Relaxed structures from a DFT study of interstitial W at the Frank partial of interstitial type in Si (Fd-3m)

They can include metastable forms and reference structures, such as a clean host or a free molecule. Learned potentials proposed many of the starting structures, and made any amorphous part.

The defect in the dipole's cell (Si624W), relaxed in r2SCAN:
625
Lattice="20.0514 -20.3168 -0.0005 20.2121 20.3168 -0.0013 0 0 15.3992" pbc="T T T"
Si 25.351 -12.415 0.017
Si 25.366 -10.077 0.047
Si 18.653 -9.753 0.022
Si 14.125 -9.144 0.011
Si 20.903 -9.01 0.036
Si 14.144 -6.755 0.045
Si 29.941 -6.711 0.049
Si 29.98 -4.362 0.011
Si 23.338 5.933 0.043
Si 25.565 6.827 0.011
Si 18.803 9.022 0.031
Si 21.048 9.78 0.009
Si 14.334 12.39 0.027
Si 16.607 12.962 -0.001
Si 27.652 -9.566 0.088
Si 27.653 -7.192 0.085
Si 20.934 -6.656 0.069
Si 23.216 -5.975 0.081
Si 16.383 -5.889 0.065
Si 23.275 -3.591 0.114
Si 16.4 -3.511 0.11
Si 25.571 -2.885 0.119
Si 11.806 -2.803 0.119
Si 18.683 -2.733 0.112
Si 21.055 2.759 0.1
Si 16.464 3.599 0.122
Si 23.331 3.55 0.078
Si 16.505 5.975 0.087
Si 9.781 6.541 0.122
Si 18.783 6.67 0.062
Si 12.05 7.11 0.105
Si 12.05 9.483 0.082
Si 14.326 10.044 0.054
Si 18.734 -0.361 0.17
Si 25.517 -0.438 0.183
Si 21.012 0.385 0.152
Si 14.177 2.884 0.155
Si 9.758 4.149 0.171
Si 14.187 0.468 0.268
Si 11.921 -0.295 0.424
Si 29.548 0.325 1.318
Si 8.281 -1.33 1.476
Si 5.992 -1.129 1.605
Si 5.938 1.13 1.663
Si 33.568 1.134 1.733
Si 22.05 18.357 1.749
Si 19.711 -19.144 1.776
Si 6.378 -4.746 1.847
Si 8.5 -3.621 1.845
Si 35.641 -1.913 1.824
Si 33.468 -1.124 1.843
Si 3.825 1.954 1.755
Si 37.773 1.981 1.775
Si 22.114 16.017 1.843
Si 19.898 19.162 1.781
Si 24.109 -16.066 1.88
Si 17.548 -15.992 1.864
Si 19.744 -15.204 1.873
Si 26.438 -13.267 1.942
Si 13.094 -13.132 1.894
Si 19.748 -12.873 1.908
Si 15.279 -12.191 1.908
Si 21.983 -12.153 1.923
Si 15.287 -9.84 1.936
Si 10.815 -9.542 1.899
Si 10.86 -7.167 1.892
Si 33.313 -4.744 1.934
Si 35.596 -4.233 1.888
Si 31.174 3.871 1.921
Si 6.355 4.728 1.902
Si 33.327 4.874 1.878
Si 26.729 6.096 1.939
Si 28.848 7.262 1.895
Si 22.199 9.045 1.936
Si 28.889 9.636 1.89
Si 24.422 9.914 1.915
Si 17.701 12.155 1.922
Si 24.427 12.269 1.886
Si 19.932 12.891 1.899
Si 26.61 13.248 1.87
Si 19.92 15.222 1.864
Si 28.743 -10.474 2.017
Si 22.009 -9.819 1.958
Si 24.285 -9.209 1.976
Si 17.516 -9 1.951
Si 31.014 -7.572 2.01
Si 24.309 -6.848 2.001
Si 17.536 -6.641 1.986
Si 26.59 -6.258 2.021
Si 12.987 -6.014 1.973
Si 19.801 -5.872 1.998
Si 26.634 -3.849 2.04
Si 12.977 -3.582 2.034
Si 19.841 -3.509 2.033
Si 22.134 -2.781 2.041
Si 15.243 -2.731 2.042
Si 17.611 2.799 2.049
Si 24.497 2.781 2.01
Si 19.9 3.534 2.024
Si 26.75 3.661 1.96
Si 19.927 5.899 1.99
Si 13.117 6.185 2.035
Si 22.187 6.682 1.968
Si 15.395 6.817 2.009
Si 8.694 7.468 2.034
Si 15.415 9.181 1.979
Si 17.687 9.818 1.954
Si 10.966 10.382 2.011
Si 13.248 13.242 1.957
Si 28.999 -3.74 2.059
Si 22.162 -0.402 2.084
Si 17.59 0.424 2.104
Si 24.431 0.381 2.104
Si 10.795 3.146 2.131
Si 13.078 3.783 2.071
Si 15.32 -0.339 2.166
Si 31.394 1.623 2.282
Si 10.875 0.713 2.426
Si 29.591 -1.616 2.556
Si 8.816 -0.064 3.338
Si 5.007 -1.914 3.552
Si 7.139 1.596 3.582
Si 34.642 1.946 3.623
Si 20.73 -18.342 3.704
Si 32.102 -1.467 3.743
Si 2.849 -1.153 3.662
Si 36.769 -1.143 3.697
Si 2.817 1.158 3.678
Si 36.791 1.172 3.701
Si 18.865 18.358 3.699
Si 20.818 -16.002 3.793
Si 23.037 -15.271 3.807
Si 16.462 -15.215 3.793
Si 23.071 -12.959 3.845
Si 16.435 -12.89 3.827
Si 18.649 -12.09 3.838
Si 11.963 -10.18 3.833
Si 7.572 -7.672 3.8
Si 9.711 -6.517 3.808
Si 5.17 -4.2 3.762
Si 9.727 -4.131 3.793
W 30.097 0.262 3.815
Si 7.441 3.876 3.824
Si 34.506 4.246 3.787
Si 32.136 7.785 3.825
Si 25.584 9.211 3.842
Si 27.743 10.283 3.82
Si 21.046 12.122 3.826
Si 23.257 12.937 3.808
Si 16.608 12.961 3.843
Si 16.624 15.277 3.809
Si 23.214 15.257 3.772
Si 18.839 16.015 3.785
Si 25.351 -12.415 3.868
Si 25.368 -10.076 3.901
Si 18.659 -9.747 3.872
Si 27.653 -9.566 3.939
Si 14.13 -9.133 3.865
Si 20.91 -9.004 3.887
Si 14.146 -6.747 3.897
Si 20.943 -6.651 3.918
Si 23.228 -5.971 3.931
Si 16.385 -5.885 3.915
Si 32.238 -3.838 3.851
Si 21.06 2.759 3.949
Si 27.953 2.968 3.914
Si 23.338 3.548 3.934
Si 29.994 4.341 3.874
Si 23.342 5.931 3.895
Si 16.504 5.975 3.937
Si 18.782 6.672 3.912
Si 29.976 6.691 3.852
Si 25.571 6.821 3.868
Si 18.802 9.023 3.881
Si 12.05 9.483 3.941
Si 21.048 9.781 3.859
Si 14.326 10.041 3.905
Si 14.335 12.385 3.878
Si 27.659 -7.191 3.952
Si 29.953 -6.752 4.002
Si 23.292 -3.588 3.956
Si 16.402 -3.508 3.959
Si 25.603 -2.903 3.985
Si 11.805 -2.804 3.969
Si 18.684 -2.731 3.961
Si 25.583 -0.465 4.035
Si 18.739 -0.36 4.018
Si 21.02 0.386 4.004
Si 14.175 2.885 4.005
Si 16.462 3.6 3.972
Si 9.757 4.149 4.022
Si 9.78 6.541 3.975
Si 12.049 7.11 3.957
Si 29.991 -4.422 4.084
Si 14.183 0.468 4.119
Si 27.784 0.454 4.233
Si 11.917 -0.295 4.275
Si 8.28 -1.329 5.326
Si 5.991 -1.129 5.454
Si 33.609 -1.113 5.537
Si 5.933 1.131 5.512
Si 31.464 1.49 5.522
Si 19.724 -19.144 5.63
Si 35.741 -1.936 5.609
Si 33.715 1.156 5.552
Si 3.82 1.954 5.604
Si 37.793 1.986 5.633
Si 22.045 18.36 5.593
Si 19.891 19.162 5.617
Si 24.108 -16.066 5.729
Si 17.553 -15.987 5.713
Si 19.748 -15.2 5.722
Si 13.107 -13.145 5.741
Si 10.859 -7.162 5.747
Si 6.378 -4.746 5.696
Si 35.613 -4.245 5.736
Si 8.5 -3.62 5.695
Si 33.346 4.858 5.726
Si 24.428 12.269 5.735
Si 19.932 12.891 5.747
Si 26.61 13.248 5.72
Si 19.921 15.223 5.712
Si 22.113 16.021 5.69
Si 26.439 -13.266 5.793
Si 19.754 -12.868 5.759
Si 15.286 -12.192 5.757
Si 21.989 -12.146 5.774
Si 15.29 -9.841 5.786
Si 22.016 -9.811 5.809
Si 10.813 -9.534 5.758
Si 24.292 -9.193 5.826
Si 17.519 -8.999 5.801
Si 17.538 -6.64 5.835
Si 12.987 -6.012 5.825
Si 19.803 -5.871 5.846
Si 33.321 -4.729 5.763
Si 26.757 3.67 5.846
Si 31.241 3.777 5.757
Si 6.355 4.729 5.752
Si 19.927 5.898 5.838
Si 26.724 6.104 5.805
Si 22.187 6.682 5.817
Si 28.828 7.299 5.78
Si 22.199 9.045 5.785
Si 15.415 9.179 5.83
Si 28.879 9.661 5.764
Si 17.686 9.82 5.803
Si 24.423 9.913 5.765
Si 17.7 12.157 5.769
Si 13.254 13.253 5.8
Si 28.746 -10.471 5.872
Si 31.031 -7.601 5.914
Si 24.325 -6.829 5.855
Si 26.607 -6.226 5.873
Si 26.669 -3.817 5.911
Si 12.976 -3.581 5.885
Si 19.845 -3.508 5.877
Si 22.14 -2.781 5.884
Si 15.242 -2.731 5.891
Si 22.184 -0.403 5.922
Si 17.589 0.424 5.949
Si 17.611 2.798 5.897
Si 24.509 2.771 5.857
Si 19.9 3.534 5.871
Si 13.076 3.782 5.922
Si 13.117 6.184 5.887
Si 15.394 6.816 5.86
Si 8.693 7.471 5.885
Si 10.975 10.362 5.887
Si 28.958 -3.24 5.961
Si 15.319 -0.34 6.013
Si 24.467 0.366 5.96
Si 10.793 3.145 5.981
Si 29.157 -0.795 6.077
Si 10.87 0.712 6.278
Si 8.81 -0.063 7.19
Si 5.006 -1.912 7.401
Si 30.937 0.196 7.363
Si 7.131 1.595 7.434
Si 32.52 -1.559 7.523
Si 2.847 -1.153 7.508
Si 36.777 -1.14 7.534
Si 2.82 1.159 7.533
Si 34.67 1.952 7.487
Si 18.872 18.36 7.545
Si 20.734 -18.341 7.562
Si 20.822 -16 7.643
Si 16.471 -15.213 7.647
Si 5.171 -4.199 7.611
Si 9.725 -4.127 7.645
Si 36.811 1.174 7.562
Si 34.519 4.248 7.64
Si 23.213 15.262 7.618
Si 18.846 16.017 7.636
Si 23.04 -15.267 7.657
Si 23.076 -12.954 7.696
Si 16.438 -12.891 7.678
Si 25.356 -12.404 7.718
Si 18.65 -12.09 7.689
Si 11.963 -10.198 7.681
Si 25.377 -10.062 7.75
Si 18.659 -9.749 7.723
Si 14.128 -9.142 7.713
Si 20.908 -9.005 7.736
Si 7.566 -7.659 7.659
Si 14.145 -6.753 7.746
Si 9.709 -6.512 7.662
Si 32.25 -3.864 7.69
Si 27.952 2.852 7.745
Si 7.439 3.875 7.674
Si 29.988 4.24 7.672
Si 23.338 5.928 7.744
Si 29.992 6.619 7.68
Si 25.563 6.826 7.725
Si 32.135 7.759 7.667
Si 18.802 9.023 7.728
Si 25.578 9.218 7.697
Si 21.046 9.782 7.706
Si 27.732 10.301 7.685
Si 21.046 12.123 7.673
Si 14.339 12.39 7.722
Si 23.254 12.944 7.652
Si 16.613 12.958 7.695
Si 16.634 15.274 7.661
Si 27.663 -9.544 7.79
Si 27.667 -7.164 7.8
Si 20.94 -6.654 7.768
Si 29.938 -6.618 7.819
Si 23.22 -5.97 7.779
Si 16.384 -5.888 7.763
Si 23.276 -3.592 7.808
Si 16.401 -3.51 7.807
Si 25.565 -2.885 7.823
Si 11.805 -2.803 7.82
Si 18.683 -2.733 7.806
Si 21.021 0.383 7.838
Si 21.059 2.757 7.794
Si 23.338 3.543 7.777
Si 16.461 3.598 7.82
Si 16.504 5.973 7.784
Si 9.78 6.54 7.825
Si 18.78 6.672 7.759
Si 12.052 7.102 7.815
Si 12.055 9.472 7.805
Si 14.328 10.044 7.753
Si 29.955 -4.231 7.86
Si 25.631 -0.458 7.886
Si 18.739 -0.362 7.859
Si 27.948 0.287 7.89
Si 14.175 2.881 7.853
Si 9.755 4.147 7.872
Si 14.184 0.466 7.966
Si 11.918 -0.296 8.124
Si 8.27 -1.327 9.178
Si 5.979 -1.128 9.309
Si 31.394 1.397 9.346
Si 33.723 -1.1 9.447
Si 5.929 1.131 9.367
Si 33.678 1.164 9.389
Si 22.049 18.359 9.443
Si 19.727 -19.143 9.491
Si 8.497 -3.617 9.547
Si 35.826 -1.943 9.486
Si 3.815 1.954 9.462
Si 37.796 1.985 9.498
Si 22.118 16.02 9.541
Si 19.897 19.163 9.468
Si 24.107 -16.065 9.581
Si 17.558 -15.988 9.566
Si 19.752 -15.201 9.575
Si 26.44 -13.263 9.642
Si 13.091 -13.18 9.588
Si 19.755 -12.869 9.61
Si 15.273 -12.212 9.605
Si 21.99 -12.146 9.624
Si 15.282 -9.856 9.635
Si 10.814 -9.544 9.602
Si 17.511 -9.008 9.65
Si 10.861 -7.168 9.594
Si 6.373 -4.737 9.55
Si 33.325 -4.737 9.611
Si 35.617 -4.246 9.586
Si 31.198 3.704 9.579
Si 6.354 4.731 9.602
Si 33.32 4.813 9.572
Si 26.729 6.073 9.638
Si 28.841 7.258 9.606
Si 22.193 9.048 9.634
Si 28.887 9.634 9.601
Si 24.411 9.932 9.607
Si 17.707 12.153 9.619
Si 24.419 12.284 9.582
Si 19.936 12.891 9.597
Si 13.255 13.25 9.647
Si 26.603 13.259 9.574
Si 19.927 15.223 9.562
Si 28.746 -10.465 9.718
Si 22.016 -9.811 9.658
Si 24.292 -9.19 9.675
Si 31.013 -7.54 9.727
Si 24.319 -6.826 9.702
Si 17.532 -6.647 9.684
Si 26.6 -6.215 9.721
Si 12.987 -6.016 9.674
Si 19.795 -5.877 9.694
Si 26.643 -3.803 9.743
Si 12.978 -3.584 9.734
Si 19.832 -3.514 9.727
Si 22.121 -2.785 9.73
Si 15.244 -2.733 9.741
Si 17.609 2.798 9.744
Si 24.496 2.756 9.701
Si 19.895 3.534 9.715
Si 26.755 3.623 9.661
Si 19.922 5.899 9.685
Si 13.121 6.173 9.736
Si 22.179 6.684 9.662
Si 15.397 6.814 9.708
Si 8.695 7.475 9.733
Si 15.419 9.177 9.675
Si 17.69 9.817 9.653
Si 10.966 10.403 9.72
Si 28.921 -3.168 9.782
Si 22.162 -0.407 9.761
Si 17.59 0.422 9.794
Si 24.435 0.353 9.773
Si 10.794 3.143 9.831
Si 13.079 3.775 9.772
Si 15.321 -0.341 9.861
Si 28.873 -0.706 9.965
Si 10.874 0.71 10.126
Si 8.815 -0.064 11.038
Si 30.829 0.081 11.146
Si 4.991 -1.909 11.258
Si 7.139 1.596 11.281
Si 34.615 1.946 11.349
Si 20.723 -18.344 11.427
Si 32.51 -1.581 11.356
Si 2.828 -1.153 11.372
Si 36.822 -1.138 11.41
Si 2.812 1.158 11.392
Si 36.773 1.176 11.411
Si 18.906 18.36 11.411
Si 20.818 -16.002 11.498
Si 23.038 -15.269 11.509
Si 16.466 -15.22 11.496
Si 23.073 -12.956 11.546
Si 16.432 -12.898 11.527
Si 18.644 -12.095 11.538
Si 11.961 -10.206 11.527
Si 7.57 -7.667 11.501
Si 9.71 -6.514 11.507
Si 5.166 -4.194 11.466
Si 9.727 -4.128 11.492
Si 32.243 -3.879 11.534
Si 7.441 3.876 11.522
Si 29.969 4.201 11.514
Si 34.51 4.244 11.49
Si 29.993 6.593 11.519
Si 25.55 6.849 11.535
Si 32.129 7.747 11.511
Si 25.573 9.231 11.524
Si 27.738 10.29 11.52
Si 21.044 12.124 11.528
Si 23.253 12.942 11.509
Si 16.618 12.954 11.542
Si 16.641 15.27 11.507
Si 23.211 15.262 11.475
Si 18.851 16.017 11.485
Si 25.355 -12.406 11.567
Si 25.373 -10.065 11.598
Si 18.653 -9.755 11.571
Si 27.66 -9.547 11.636
Si 14.125 -9.148 11.561
Si 20.901 -9.012 11.585
Si 27.657 -7.166 11.641
Si 14.144 -6.757 11.595
Si 20.929 -6.661 11.616
Si 29.924 -6.598 11.649
Si 23.207 -5.98 11.628
Si 16.382 -5.891 11.613
Si 21.048 2.757 11.639
Si 27.898 2.852 11.603
Si 23.321 3.546 11.613
Si 23.333 5.931 11.585
Si 16.505 5.974 11.636
Si 18.781 6.671 11.612
Si 18.802 9.023 11.581
Si 12.055 9.473 11.627
Si 21.046 9.783 11.559
Si 14.331 10.036 11.597
Si 14.346 12.379 11.563
Si 29.932 -4.198 11.679
Si 23.252 -3.602 11.655
Si 16.4 -3.513 11.659
Si 25.532 -2.9 11.668
Si 11.807 -2.804 11.669
Si 18.681 -2.734 11.659
Si 25.509 -0.469 11.735
Si 18.732 -0.363 11.709
Si 21.009 0.383 11.683
Si 14.178 2.881 11.705
Si 16.464 3.599 11.671
Si 9.757 4.148 11.721
Si 9.781 6.541 11.672
Si 12.052 7.103 11.652
Si 27.755 0.29 11.762
Si 14.188 0.466 11.817
Si 11.921 -0.296 11.973
Si 8.277 -1.329 13.024
Si 5.988 -1.128 13.154
Si 5.939 1.131 13.215
Si 33.594 1.15 13.243
Si 31.295 1.342 13.154
Si 19.692 -19.144 13.349
Si 35.819 -1.943 13.334
Si 33.712 -1.115 13.284
Si 3.827 1.954 13.308
Si 22.033 18.361 13.315
Si 24.109 -16.065 13.43
Si 17.544 -15.995 13.42
Si 19.741 -15.207 13.426
Si 13.081 -13.186 13.435
Si 10.814 -9.542 13.447
Si 10.86 -7.167 13.441
Si 33.34 -4.765 13.44
Si 6.376 -4.743 13.396
Si 35.623 -4.25 13.427
Si 8.499 -3.619 13.395
Si 37.749 1.977 13.36
Si 26.685 3.741 13.446
Si 31.191 3.663 13.417
Si 33.305 4.803 13.415
Si 28.845 7.261 13.442
Si 28.889 9.635 13.443
Si 24.426 12.27 13.434
Si 26.607 13.251 13.419
Si 19.92 15.226 13.419
Si 22.111 16.021 13.397
Si 19.875 19.162 13.355
Si 26.439 -13.266 13.49
Si 19.745 -12.877 13.46
Si 15.266 -12.217 13.453
Si 21.98 -12.156 13.474
Si 15.279 -9.86 13.484
Si 22.003 -9.823 13.507
Si 24.277 -9.21 13.525
Si 17.509 -9.01 13.499
Si 31.024 -7.584 13.526
Si 17.531 -6.649 13.535
Si 12.987 -6.016 13.523
Si 19.794 -5.878 13.546
Si 24.469 2.778 13.543
Si 6.356 4.729 13.451
Si 19.926 5.897 13.538
Si 26.701 6.144 13.454
Si 22.185 6.682 13.513
Si 22.197 9.045 13.484
Si 15.416 9.181 13.529
Si 17.687 9.82 13.505
Si 24.421 9.914 13.46
Si 10.97 10.373 13.545
Si 17.701 12.157 13.475
Si 19.931 12.893 13.452
Si 13.262 13.228 13.485
Si 28.744 -10.471 13.563
Si 24.295 -6.852 13.55
Si 26.57 -6.258 13.568
Si 26.589 -3.863 13.582
Si 12.978 -3.583 13.584
Si 19.834 -3.514 13.582
Si 28.84 -3.236 13.614
Si 22.124 -2.784 13.588
Si 15.244 -2.732 13.592
Si 22.134 -0.403 13.619
Si 17.594 0.423 13.649
Si 24.39 0.368 13.636
Si 17.612 2.798 13.598
Si 19.9 3.533 13.569
Si 13.079 3.781 13.621
Si 13.119 6.183 13.584
Si 15.396 6.817 13.559
Si 8.694 7.471 13.582
Si 28.703 -0.786 13.695
Si 15.323 -0.341 13.714
Si 10.795 3.144 13.68
Si 10.876 0.711 13.975
Si 30.691 -0.206 14.776
Si 8.817 -0.066 14.887
Si 5.009 -1.914 15.103
Si 7.142 1.596 15.132
Si 32.498 -1.641 15.185
Si 2.852 -1.153 15.217
Si 2.822 1.158 15.232
Si 34.527 1.946 15.21
Si 20.734 -18.344 15.26
Si 20.819 -16.003 15.344
Si 16.45 -15.223 15.347
Si 7.57 -7.669 15.348
Si 5.17 -4.2 15.313
Si 9.727 -4.129 15.342
Si 36.724 -1.141 15.305
Si 36.701 1.176 15.271
Si 27.824 2.993 15.34
Si 29.97 4.203 15.343
Si 34.485 4.248 15.344
Si 23.214 15.257 15.323
Si 18.836 16.021 15.341
Si 18.834 18.368 15.288
Si 23.037 -15.271 15.358
Si 23.07 -12.96 15.395
Si 16.425 -12.898 15.377
Si 18.64 -12.096 15.387
Si 11.96 -10.2 15.374
Si 9.71 -6.516 15.356
Si 32.27 -3.939 15.366
Si 27.656 0.558 15.392
Si 7.442 3.877 15.372
Si 29.993 6.597 15.361
Si 32.128 7.756 15.359
Si 25.58 9.216 15.39
Si 27.74 10.288 15.366
Si 21.047 12.121 15.376
Si 23.256 12.937 15.357
Si 16.625 15.279 15.368
